Relaxed structures: In0.125Al0.5Ga0.375As/Al0.25Ga0.75As0.375P0.625 on GaAs(001)

Each layer is strained to the substrate's lattice, and an alloy is one quasirandom cell.

A superlattice of the two layers (Al19As35Ga26In3P13), relaxed in r2SCAN:
96
Lattice="7.9917 0 0 0 7.9917 0 0 0 33.5126" pbc="T T T"
In -0.001 0.004 0.77
Al 3.999 0.046 0.755
Al 3.997 3.956 0.779
Al 7.989 3.989 0.766
As 1.981 3.991 2.185
As 6.008 3.999 2.187
As 2.1 0.007 2.285
As 5.896 0.009 2.286
Al 1.99 2.027 3.644
Al 1.999 5.966 3.636
Al 5.993 5.971 3.642
Ga 6.001 2.033 3.652
As 3.991 2.104 5.021
As 3.995 5.885 5.016
As 0.002 1.997 5.088
As 0.001 5.999 5.074
In 3.993 0 6.518
Ga 7.989 0 6.524
Al 3.996 3.995 6.517
Ga 7.991 3.999 6.514
As 2.01 4.004 7.93
As 5.983 3.997 7.931
As 1.903 0 8.039
As 6.082 7.99 8.037
Ga 1.994 2.034 9.386
Ga 5.999 2.029 9.391
Al 1.996 5.966 9.393
Ga 6 5.962 9.394
As 3.996 1.997 10.822
As 0.001 2.106 10.781
As 0.005 5.88 10.781
As 3.996 5.998 10.822
Al 3.997 3.997 12.243
Al 3.999 0.001 12.261
Al 7.989 3.993 12.29
In 0 7.99 12.275
As 2.008 3.998 13.68
As 5.982 4 13.683
As 2.103 7.987 13.789
As 5.894 7.99 13.789
Al 2.017 2.028 15.132
Ga 5.971 2.031 15.144
Al 2.013 5.961 15.146
Al 5.979 5.964 15.148
As 0.002 2.02 16.525
As -0.001 5.967 16.542
As 3.989 2.035 16.568
As 3.996 5.951 16.566
Ga 7.991 0.007 17.912
Ga 3.995 7.987 17.911
Ga 3.997 3.995 18.026
Ga 7.989 3.984 18.002
As 2.002 0.008 19.318
As 5.989 0.005 19.315
P 1.997 3.985 19.334
P 5.993 3.986 19.334
Al 2.033 2.04 20.702
Ga 5.954 2.039 20.7
Ga 1.994 5.949 20.665
Ga 5.995 5.948 20.667
As 0 2.007 22.074
P 3.994 2.01 22.053
As 3.996 5.982 22.068
As 7.99 5.981 22.079
Ga 3.998 0.052 23.419
Ga 3.997 3.944 23.435
Al 7.99 0.001 23.466
Al 7.99 3.991 23.484
P 2.011 0.014 24.76
P 5.98 0.014 24.759
P 2.012 3.981 24.765
P 5.978 3.981 24.762
Al 2.003 2.001 26.094
Ga 5.99 2.001 26.098
Ga 2.049 5.989 26.052
Ga 5.941 5.99 26.051
P 0.001 2.01 27.41
P 3.997 2.004 27.398
P 3.996 5.986 27.401
As 7.99 5.984 27.416
Ga 3.997 0.001 28.686
Ga 0.001 0.053 28.747
Ga 3.998 3.993 28.724
Ga 0 3.944 28.802
As 2.023 0.016 30.122
As 5.972 0.012 30.118
P 2.037 3.977 30.082
P 5.958 3.979 30.081
Ga 2.027 5.93 31.429
Ga 5.968 5.93 31.432
Al 2.076 2.059 31.486
Ga 5.917 2.058 31.481
As 0.002 2.101 32.775
As 0.001 5.89 32.782
P 3.996 2.017 32.907
As 3.998 5.981 32.896
